Relaxed structures from a DFT study of a neutral Ga atom on Si's site in clean Si(001)-2×1

They can include metastable forms and reference structures, such as a clean host or a free molecule. Learned potentials proposed many of the starting structures, and made any amorphous part.

A slab (GaH32Si223, net moment 1 μB), relaxed in r2SCAN+rVV10 with the first 64 atoms held:
256
Lattice="15.3748 0 0 0 15.3748 0 0 0 32.5" pbc="T T F"
H 1.133 1.922 6
H 2.711 1.922 6
H 4.977 1.922 6
H 6.554 1.922 6
H 8.82 1.922 6
H 10.398 1.922 6
H 12.664 1.922 6
H 14.242 1.922 6
H 1.133 5.766 6
H 2.711 5.766 6
H 4.977 5.766 6
H 6.554 5.766 6
H 8.82 5.766 6
H 10.398 5.766 6
H 12.664 5.766 6
H 14.242 5.766 6
H 1.133 9.609 6
H 2.711 9.609 6
H 4.977 9.609 6
H 6.554 9.609 6
H 8.82 9.609 6
H 10.398 9.609 6
H 12.664 9.609 6
H 14.242 9.609 6
H 1.133 13.453 6
H 2.711 13.453 6
H 4.977 13.453 6
H 6.554 13.453 6
H 8.82 13.453 6
H 10.398 13.453 6
H 12.664 13.453 6
H 14.242 13.453 6
Si 0 1.922 6.968
Si 3.844 1.922 6.968
Si 7.687 1.922 6.968
Si 11.531 1.922 6.968
Si 0 5.766 6.968
Si 3.844 5.766 6.968
Si 7.687 5.766 6.968
Si 11.531 5.766 6.968
Si 0 9.609 6.968
Si 3.844 9.609 6.968
Si 7.687 9.609 6.968
Si 11.531 9.609 6.968
Si 0 13.453 6.968
Si 3.844 13.453 6.968
Si 7.687 13.453 6.968
Si 11.531 13.453 6.968
Si 0 0 8.327
Si 3.844 0 8.327
Si 7.687 0 8.327
Si 11.531 0 8.327
Si 0 3.844 8.327
Si 3.844 3.844 8.327
Si 7.687 3.844 8.327
Si 11.531 3.844 8.327
Si 0 7.687 8.327
Si 3.844 7.687 8.327
Si 7.687 7.687 8.327
Si 11.531 7.687 8.327
Si 0 11.531 8.327
Si 3.844 11.531 8.327
Si 7.687 11.531 8.327
Si 11.531 11.531 8.327
Si 1.922 0 9.68
Si 5.765 0 9.688
Si 9.609 0 9.681
Si 13.453 0 9.685
Si 1.922 3.844 9.681
Si 5.765 3.844 9.688
Si 9.609 3.844 9.682
Si 13.453 3.844 9.688
Si 1.922 7.687 9.681
Si 5.765 7.687 9.688
Si 9.609 7.687 9.681
Si 13.453 7.687 9.687
Si 1.922 11.531 9.681
Si 5.765 11.531 9.688
Si 9.61 11.531 9.682
Si 13.453 11.531 9.688
Si 1.923 1.922 11.036
Si 5.765 1.922 11.049
Si 9.608 1.921 11.037
Si 13.453 1.919 11.046
Si 1.923 5.765 11.036
Si 9.609 5.766 11.037
Si 13.453 5.766 11.049
Si 1.923 9.609 11.036
Si 9.609 9.609 11.037
Si 13.453 9.609 11.049
Si 1.923 13.453 11.036
Si 5.765 13.453 11.049
Si 9.609 13.454 11.038
Si 13.453 13.455 11.046
Si 5.765 5.766 11.05
Si 5.765 9.609 11.05
Si 0.007 1.919 12.398
Si 3.836 1.922 12.402
Si 7.693 1.922 12.402
Si 11.526 1.92 12.399
Si 0.008 5.765 12.401
Si 3.836 5.767 12.403
Si 7.694 5.766 12.403
Si 11.524 5.766 12.401
Si 0.008 9.609 12.401
Si 3.836 9.608 12.403
Si 7.695 9.609 12.403
Si 11.524 9.609 12.401
Si 0.007 13.455 12.398
Si 3.836 13.453 12.402
Si 7.693 13.452 12.403
Si 11.526 13.456 12.399
Si 0.019 0 13.761
Si 3.836 0 13.763
Si 7.699 0 13.762
Si 11.525 0.001 13.763
Si 0.007 3.84 13.756
Si 3.829 3.844 13.761
Si 7.693 3.843 13.762
Si 11.517 3.841 13.756
Si 0.018 7.687 13.76
Si 3.837 7.688 13.764
Si 7.702 7.687 13.763
Si 11.523 7.688 13.762
Si 0.007 11.534 13.756
Si 3.829 11.532 13.761
Si 7.694 11.531 13.762
Si 11.517 11.535 13.756
Si 1.928 0 15.149
Si 5.767 0 15.101
Si 9.612 0 15.143
Si 13.463 0 15.096
Si 1.913 3.84 15.139
Si 5.759 3.848 15.099
Si 9.608 3.841 15.138
Si 13.448 3.845 15.092
Si 1.926 7.687 15.147
Si 5.77 7.687 15.1
Si 9.614 7.687 15.145
Si 13.461 7.687 15.094
Si 1.913 11.534 15.139
Si 5.759 11.526 15.099
Si 9.609 11.534 15.138
Si 13.449 11.53 15.092
Si 5.764 1.925 16.447
Si 13.456 1.925 16.443
Si 13.453 5.765 16.443
Si 13.453 9.609 16.443
Si 5.764 13.45 16.447
Si 13.455 13.45 16.443
Si 1.926 1.924 16.518
Si 9.605 1.922 16.511
Si 1.922 5.757 16.508
Si 5.767 5.767 16.452
Si 9.608 5.758 16.506
Si 1.922 9.618 16.509
Si 5.766 9.608 16.452
Si 9.608 9.617 16.506
Si 1.926 13.45 16.518
Si 9.605 13.454 16.511
Si 7.649 1.925 17.841
Si 11.566 1.92 17.83
Si 15.342 1.927 17.84
Si 3.87 5.774 17.835
Si 7.661 5.776 17.836
Si 11.566 5.768 17.833
Si 15.339 5.767 17.837
Si 3.87 9.599 17.835
Si 7.661 9.599 17.836
Si 11.566 9.606 17.833
Si 15.34 9.608 17.837
Si 3.882 13.446 17.85
Si 7.648 13.45 17.841
Si 15.342 13.449 17.84
Si 11.566 13.454 17.83
Si 3.881 1.928 17.85
Si 3.885 -0.001 19.206
Si 7.606 0 19.197
Si 11.559 0 19.19
Si 15.294 0 19.192
Si 7.653 3.85 19.195
Si 11.603 3.842 19.184
Si 3.938 3.858 19.206
Si 15.346 3.852 19.205
Si 3.873 7.687 19.189
Si 7.609 7.688 19.192
Si 11.554 7.688 19.2
Si 15.285 7.687 19.201
Si 3.938 11.517 19.206
Si 7.652 11.525 19.195
Si 11.602 11.533 19.184
Si 15.345 11.524 19.205
Si 1.892 -0.001 20.432
Si 9.579 0 20.436
Si 1.962 3.845 20.448
Si 9.637 3.846 20.433
Si 1.893 7.686 20.414
Si 9.57 7.688 20.429
Si 1.962 11.529 20.448
Si 9.636 11.529 20.433
Si 5.743 -0.001 20.684
Si 13.42 0 20.657
Si 5.807 3.836 20.687
Si 13.471 3.834 20.654
Ga 5.729 7.687 20.701
Si 13.414 7.688 20.655
Si 5.806 11.539 20.688
Si 13.47 11.542 20.654
Si 1.922 1.919 21.774
Si 9.614 1.924 21.764
Si 1.946 5.787 21.781
Si 9.596 5.766 21.771
Si 1.946 9.584 21.78
Si 9.596 9.609 21.771
Si 1.922 13.455 21.776
Si 9.614 13.45 21.764
Si 13.401 5.759 22.044
Si 13.4 9.617 22.044
Si 5.784 1.916 22.078
Si 13.442 1.917 22.062
Si 5.797 5.732 22.098
Si 5.796 9.643 22.099
Si 5.784 13.457 22.079
Si 13.441 13.459 22.062
Si 0.093 1.795 23.305
Si 7.817 1.82 23.324
Si 3.743 2.012 23.315
Si 11.423 2.028 23.312
Si 3.787 5.608 23.328
Si 11.4 5.648 23.321
Si 0.056 5.781 23.265
Si 7.802 5.842 23.347
Si 7.802 9.533 23.348
Si 0.056 9.599 23.263
Si 11.4 9.728 23.321
Si 3.785 9.766 23.326
Si 11.422 13.346 23.313
Si 3.743 13.36 23.318
Si 0.092 13.584 23.306
Si 7.817 13.553 23.324
Si 3.052 7.687 24.044
Si 2.834 -0.001 24.052
Si 10.547 0 24.053
Si 0.983 3.798 24.06
Si 8.717 3.836 24.087
Si 10.539 7.688 24.057
Si 8.719 11.538 24.087
Si 0.984 11.582 24.06
Si 0.76 7.69 24.408
Si 0.61 0.002 24.785
Si 8.33 0 24.774
Si 3.195 3.818 24.77
Si 10.943 3.829 24.794
Si 8.325 7.687 24.766
Si 10.944 11.546 24.797
Si 3.195 11.555 24.773

A slab (GaH32Si223, net moment 1 μB), relaxed in r2SCAN+rVV10 with the first 64 atoms held:
256
Lattice="15.3748 0 0 0 15.3748 0 0 0 32.5" pbc="T T F"
H 1.133 1.922 6
H 2.711 1.922 6
H 4.977 1.922 6
H 6.554 1.922 6
H 8.82 1.922 6
H 10.398 1.922 6
H 12.664 1.922 6
H 14.242 1.922 6
H 1.133 5.766 6
H 2.711 5.766 6
H 4.977 5.766 6
H 6.554 5.766 6
H 8.82 5.766 6
H 10.398 5.766 6
H 12.664 5.766 6
H 14.242 5.766 6
H 1.133 9.609 6
H 2.711 9.609 6
H 4.977 9.609 6
H 6.554 9.609 6
H 8.82 9.609 6
H 10.398 9.609 6
H 12.664 9.609 6
H 14.242 9.609 6
H 1.133 13.453 6
H 2.711 13.453 6
H 4.977 13.453 6
H 6.554 13.453 6
H 8.82 13.453 6
H 10.398 13.453 6
H 12.664 13.453 6
H 14.242 13.453 6
Si 0 1.922 6.968
Si 3.844 1.922 6.968
Si 7.687 1.922 6.968
Si 11.531 1.922 6.968
Si 0 5.766 6.968
Si 3.844 5.766 6.968
Si 7.687 5.766 6.968
Si 11.531 5.766 6.968
Si 0 9.609 6.968
Si 3.844 9.609 6.968
Si 7.687 9.609 6.968
Si 11.531 9.609 6.968
Si 0 13.453 6.968
Si 3.844 13.453 6.968
Si 7.687 13.453 6.968
Si 11.531 13.453 6.968
Si 0 0 8.327
Si 3.844 0 8.327
Si 7.687 0 8.327
Si 11.531 0 8.327
Si 0 3.844 8.327
Si 3.844 3.844 8.327
Si 7.687 3.844 8.327
Si 11.531 3.844 8.327
Si 0 7.687 8.327
Si 3.844 7.687 8.327
Si 7.687 7.687 8.327
Si 11.531 7.687 8.327
Si 0 11.531 8.327
Si 3.844 11.531 8.327
Si 7.687 11.531 8.327
Si 11.531 11.531 8.327
Si 1.923 0.002 9.68
Si 5.766 -0.001 9.689
Si 9.61 0 9.681
Si 13.452 -0.001 9.688
Si 1.922 3.844 9.68
Si 5.766 3.843 9.688
Si 9.609 3.844 9.68
Si 13.452 3.843 9.688
Si 1.922 7.688 9.68
Si 5.766 7.687 9.688
Si 9.61 7.688 9.68
Si 13.453 7.687 9.688
Si 1.922 11.532 9.681
Si 5.766 11.531 9.689
Si 9.609 11.531 9.681
Si 13.452 11.531 9.688
Si 1.923 1.923 11.037
Si 9.609 1.922 11.036
Si 13.451 1.921 11.05
Si 1.921 5.766 11.034
Si 5.767 5.765 11.049
Si 9.609 5.766 11.035
Si 13.451 5.765 11.048
Si 1.922 9.609 11.036
Si 5.767 9.608 11.05
Si 9.609 9.609 11.036
Si 13.452 9.608 11.05
Si 1.922 13.456 11.034
Si 9.609 13.453 11.036
Si 5.768 1.921 11.05
Si 5.767 13.452 11.051
Si 13.451 13.452 11.05
Si 0.007 1.92 12.399
Si 3.838 1.923 12.402
Si 7.697 1.923 12.404
Si 11.521 1.924 12.404
Si 0.007 5.765 12.398
Si 3.836 5.765 12.397
Si 7.697 5.766 12.402
Si 11.522 5.766 12.401
Si 0.007 9.607 12.4
Si 3.836 9.608 12.401
Si 7.696 9.607 12.403
Si 11.522 9.608 12.403
Si 0.008 13.456 12.399
Si 3.835 13.454 12.399
Si 7.697 13.452 12.404
Si 11.521 13.452 12.403
Si 0.004 0.001 13.762
Si 3.828 0 13.761
Si 7.697 0.001 13.763
Si 11.512 0.001 13.762
Si 0.013 3.842 13.755
Si 3.839 3.847 13.759
Si 7.708 3.846 13.763
Si 11.519 3.847 13.764
Si 0.007 7.684 13.759
Si 3.829 7.684 13.758
Si 7.698 7.686 13.764
Si 11.513 7.686 13.762
Si 0.018 11.532 13.753
Si 3.834 11.532 13.756
Si 7.707 11.529 13.762
Si 11.521 11.53 13.763
Si 5.761 0.005 15.095
Si 13.443 0.007 15.097
Si 1.925 3.835 15.134
Si 13.457 3.848 15.092
Si 5.775 3.855 15.094
Si 1.918 7.676 15.14
Si 5.761 7.686 15.093
Si 13.447 7.687 15.093
Si 1.926 11.521 15.141
Si 5.769 11.534 15.087
Si 13.463 11.536 15.086
Si 1.915 15.368 15.144
Si 9.605 0.003 15.151
Si 9.614 3.854 15.156
Si 9.606 7.686 15.152
Si 9.615 11.524 15.153
Si 5.763 1.933 16.437
Si 13.443 1.932 16.446
Si 13.449 5.766 16.445
Si 5.764 9.613 16.431
Si 13.457 9.617 16.43
Si 5.767 13.454 16.438
Si 13.451 13.456 16.439
Si 1.918 1.917 16.508
Si 9.607 1.929 16.519
Si 1.921 5.749 16.506
Si 5.781 5.772 16.455
Si 9.612 5.774 16.537
Si 1.923 9.596 16.509
Si 9.613 9.602 16.529
Si 1.918 13.442 16.511
Si 9.61 13.451 16.517
Si 3.877 1.915 17.83
Si 7.643 1.945 17.834
Si 15.333 1.915 17.83
Si 3.881 5.743 17.826
Si 15.339 5.747 17.831
Si 3.883 9.588 17.829
Si 7.637 9.598 17.833
Si 11.588 9.604 17.836
Si 15.338 9.587 17.829
Si 3.88 13.439 17.827
Si 15.332 13.438 17.835
Si 7.649 13.457 17.839
Si 11.57 13.458 17.839
Si 11.561 1.944 17.851
Si 7.659 5.801 17.873
Si 11.575 5.788 17.857
Si 7.64 0.019 19.181
Si 11.606 0.012 19.194
Si 3.873 3.829 19.198
Si 15.287 3.828 19.196
Si 7.608 3.862 19.209
Si 11.549 3.87 19.223
Si 3.92 7.657 19.181
Si 7.659 7.727 19.248
Si 11.659 7.711 19.215
Si 15.365 7.661 19.191
Si 3.87 11.511 19.181
Si 7.598 11.521 19.182
Si 11.57 11.53 19.191
Si 15.291 11.505 19.185
Si 3.915 15.363 19.178
Si 15.337 15.366 19.185
Si 9.62 0.099 20.417
Si 1.886 3.831 20.434
Si 1.964 7.667 20.427
Si 1.889 11.517 20.425
Si 9.574 11.622 20.411
Si 1.946 15.365 20.424
Si 9.565 3.928 20.477
Ga 9.689 7.782 20.51
Si 5.773 7.64 20.65
Si 5.78 15.364 20.649
Si 5.731 3.82 20.673
Si 13.421 3.82 20.679
Si 13.522 7.643 20.659
Si 5.728 11.503 20.651
Si 13.427 11.498 20.665
Si 13.483 15.365 20.659
Si 9.599 13.554 21.712
Si 1.918 1.906 21.764
Si 9.601 1.991 21.783
Si 1.929 5.752 21.77
Si 1.927 9.592 21.753
Si 1.912 13.441 21.753
Si 9.602 5.826 21.878
Si 9.653 9.866 21.927
Si 5.711 9.558 22.027
Si 5.725 13.431 22.032
Si 13.468 13.43 22.039
Si 5.76 1.89 22.07
Si 13.448 1.895 22.081
Si 5.774 5.728 22.087
Si 13.462 5.728 22.09
Si 13.494 9.554 22.054
Si 7.759 13.323 23.237
Si 11.407 13.471 23.2
Si 11.417 1.738 23.324
Si 3.73 1.784 23.309
Si 0.111 2.003 23.315
Si 7.79 1.96 23.315
Si 0.121 5.626 23.325
Si 3.739 5.842 23.317
Si 3.72 9.47 23.315
Si 7.721 9.493 23.265
Si 0.133 9.684 23.307
Si 0.107 13.322 23.306
Si 3.717 13.54 23.3
Si 7.761 5.497 23.403
Si 11.444 5.743 23.373
Si 11.534 9.309 23.381
Si 10.701 11.355 23.937
Si 8.688 7.505 24.033
Si 2.849 11.506 24.038
Si 0.994 15.348 24.045
Si 8.689 15.299 24.014
Si 10.523 3.739 24.103
Si 2.861 3.813 24.055
Si 1.009 7.652 24.053
Si 8.413 11.397 24.438
Si 10.903 15.247 24.734
Si 0.642 3.811 24.776
Si 10.901 7.551 24.826
Si 3.227 7.656 24.779
Si 0.631 11.505 24.761
Si 3.216 15.347 24.772
Si 8.28 3.703 24.877

A slab (GaH32Si223, net moment 1 μB), relaxed in r2SCAN+rVV10 with the first 64 atoms held:
256
Lattice="15.3748 0 0 0 15.3748 0 0 0 32.5" pbc="T T F"
H 1.133 1.922 6
H 2.711 1.922 6
H 4.977 1.922 6
H 6.554 1.922 6
H 8.82 1.922 6
H 10.398 1.922 6
H 12.664 1.922 6
H 14.242 1.922 6
H 1.133 5.766 6
H 2.711 5.766 6
H 4.977 5.766 6
H 6.554 5.766 6
H 8.82 5.766 6
H 10.398 5.766 6
H 12.664 5.766 6
H 14.242 5.766 6
H 1.133 9.609 6
H 2.711 9.609 6
H 4.977 9.609 6
H 6.554 9.609 6
H 8.82 9.609 6
H 10.398 9.609 6
H 12.664 9.609 6
H 14.242 9.609 6
H 1.133 13.453 6
H 2.711 13.453 6
H 4.977 13.453 6
H 6.554 13.453 6
H 8.82 13.453 6
H 10.398 13.453 6
H 12.664 13.453 6
H 14.242 13.453 6
Si 0 1.922 6.968
Si 3.844 1.922 6.968
Si 7.687 1.922 6.968
Si 11.531 1.922 6.968
Si 0 5.766 6.968
Si 3.844 5.766 6.968
Si 7.687 5.766 6.968
Si 11.531 5.766 6.968
Si 0 9.609 6.968
Si 3.844 9.609 6.968
Si 7.687 9.609 6.968
Si 11.531 9.609 6.968
Si 0 13.453 6.968
Si 3.844 13.453 6.968
Si 7.687 13.453 6.968
Si 11.531 13.453 6.968
Si 0 0 8.327
Si 3.844 0 8.327
Si 7.687 0 8.327
Si 11.531 0 8.327
Si 0 3.844 8.327
Si 3.844 3.844 8.327
Si 7.687 3.844 8.327
Si 11.531 3.844 8.327
Si 0 7.687 8.327
Si 3.844 7.687 8.327
Si 7.687 7.687 8.327
Si 11.531 7.687 8.327
Si 0 11.531 8.327
Si 3.844 11.531 8.327
Si 7.687 11.531 8.327
Si 11.531 11.531 8.327
Si 5.766 0.001 9.688
Si 9.609 0 9.681
Si 13.452 0.001 9.688
Si 1.922 3.843 9.681
Si 5.766 3.844 9.689
Si 9.61 3.844 9.681
Si 13.453 3.844 9.688
Si 1.922 7.687 9.68
Si 5.766 7.688 9.688
Si 9.609 7.687 9.68
Si 13.452 7.688 9.688
Si 1.922 11.531 9.68
Si 5.766 11.532 9.688
Si 9.61 11.531 9.68
Si 13.453 11.532 9.688
Si 1.921 15.373 9.68
Si 1.922 1.918 11.034
Si 9.61 1.921 11.036
Si 1.921 5.766 11.036
Si 5.767 5.767 11.05
Si 9.609 5.766 11.036
Si 13.452 5.767 11.05
Si 1.923 9.609 11.034
Si 5.767 9.61 11.049
Si 9.61 9.609 11.035
Si 13.451 9.61 11.048
Si 1.92 13.452 11.037
Si 5.768 13.454 11.05
Si 9.609 13.453 11.036
Si 13.451 13.453 11.05
Si 5.767 1.922 11.051
Si 13.451 1.922 11.05
Si 0.008 1.92 12.399
Si 3.835 1.919 12.4
Si 7.698 1.922 12.403
Si 11.521 1.922 12.404
Si 0.007 5.767 12.401
Si 3.836 5.768 12.4
Si 7.696 5.766 12.403
Si 11.522 5.768 12.403
Si 0.008 9.61 12.397
Si 3.837 9.61 12.398
Si 7.697 9.609 12.401
Si 11.522 9.609 12.402
Si 0.005 13.452 12.402
Si 3.837 13.455 12.399
Si 7.698 13.451 12.404
Si 11.521 13.452 12.404
Si 0.015 0 13.761
Si 3.839 -0.001 13.762
Si 7.707 -0.001 13.762
Si 11.522 -0.001 13.763
Si 0.009 3.843 13.756
Si 3.825 3.843 13.753
Si 7.698 3.845 13.763
Si 11.512 3.846 13.761
Si 0.014 7.691 13.758
Si 3.837 7.691 13.759
Si 7.706 7.689 13.762
Si 11.521 7.689 13.764
Si 0.004 11.528 13.759
Si 3.83 11.533 13.755
Si 7.7 11.528 13.764
Si 11.512 11.529 13.763
Si 1.927 0.007 15.143
Si 5.756 3.838 15.085
Si 13.449 3.841 15.088
Si 1.917 3.854 15.141
Si 1.925 7.699 15.14
Si 5.772 7.688 15.093
Si 13.458 7.689 15.094
Si 1.917 11.54 15.134
Si 5.762 11.526 15.091
Si 13.443 11.519 15.095
Si 5.776 15.368 15.097
Si 13.457 15.369 15.096
Si 9.605 3.851 15.153
Si 9.614 7.689 15.152
Si 9.606 11.52 15.156
Si 9.615 15.372 15.151
Si 5.767 1.919 16.438
Si 13.451 1.921 16.439
Si 5.762 5.758 16.429
Si 13.454 5.762 16.432
Si 5.771 9.609 16.444
Si 5.776 13.442 16.445
Si 13.455 13.441 16.439
Si 1.924 1.934 16.51
Si 9.611 1.924 16.517
Si 1.919 5.779 16.509
Si 9.608 5.773 16.529
Si 1.921 9.626 16.505
Si 9.609 9.601 16.537
Si 13.437 9.603 16.457
Si 9.613 13.446 16.519
Si 1.924 13.458 16.508
Si 3.884 1.937 17.832
Si 7.65 1.917 17.837
Si 11.57 1.917 17.841
Si 15.337 1.936 17.83
Si 3.88 5.787 17.826
Si 7.632 5.77 17.834
Si 11.583 5.777 17.836
Si 15.334 5.788 17.831
Si 3.879 9.628 17.827
Si 15.337 9.632 17.828
Si 7.659 13.43 17.849
Si 11.575 13.429 17.837
Si 3.884 13.461 17.827
Si 15.34 13.46 17.832
Si 7.646 9.586 17.855
Si 11.56 9.574 17.877
Si 3.877 0.01 19.181
Si 15.301 0.012 19.181
Si 7.65 3.845 19.189
Si 3.926 3.87 19.182
Si 11.622 3.854 19.185
Si 15.348 3.864 19.183
Si 3.852 7.713 19.185
Si 7.563 7.662 19.213
Si 15.298 7.719 19.185
Si 3.931 11.547 19.191
Si 7.673 11.503 19.221
Si 11.611 11.512 19.214
Si 15.344 11.546 19.201
Si 7.613 15.363 19.189
Si 11.579 15.354 19.185
Si 11.562 7.647 19.252
Si 1.896 0.01 20.424
Si 9.646 3.75 20.411
Si 1.955 3.859 20.425
Si 1.882 7.707 20.426
Si 1.959 11.545 20.432
Si 9.596 15.274 20.417
Ga 9.53 7.59 20.512
Si 9.654 11.444 20.482
Si 5.734 0.013 20.65
Si 13.437 0.01 20.656
Si 5.791 3.877 20.66
Si 13.491 3.873 20.656
Si 5.696 7.73 20.65
Si 13.447 7.738 20.657
Si 5.798 11.555 20.671
Si 13.486 11.555 20.68
Si 9.616 1.818 21.713
Si 1.93 1.935 21.753
Si 1.921 5.783 21.754
Si 1.922 9.623 21.766
Si 9.611 13.384 21.786
Si 1.925 13.467 21.763
Si 9.568 5.5 21.933
Si 9.619 9.544 21.884
Si 5.748 1.946 22.032
Si 13.491 1.945 22.038
Si 5.725 5.821 22.047
Si 13.51 5.818 22.033
Si 5.758 9.644 22.078
Si 13.447 9.649 22.099
Si 5.768 13.483 22.068
Si 13.457 13.483 22.08
Si 7.805 1.905 23.198
Si 11.454 2.057 23.24
Si 0.128 1.835 23.304
Si 3.738 2.054 23.301
Si 3.717 5.691 23.306
Si 0.129 5.905 23.319
Si 11.498 5.89 23.268
Si 0.117 9.534 23.316
Si 3.731 9.749 23.318
Si 3.738 13.374 23.307
Si 11.42 13.422 23.319
Si 0.118 13.584 23.315
Si 7.789 13.643 23.32
Si 7.682 6.069 23.375
Si 7.767 9.626 23.365
Si 11.456 9.883 23.417
Si 8.51 4.023 23.932
Si 2.856 0.028 24.043
Si 10.518 0.083 24.013
Si 1.001 3.869 24.041
Si 10.523 7.875 24.035
Si 2.847 7.724 24.053
Si 1.008 11.56 24.055
Si 8.664 11.638 24.101
Si 10.797 3.985 24.435
Si 8.301 0.13 24.736
Si 0.636 0.026 24.771
Si 3.221 3.868 24.76
Si 0.628 7.721 24.777
Si 8.305 7.824 24.827
Si 3.23 11.565 24.774
Si 10.904 11.681 24.875
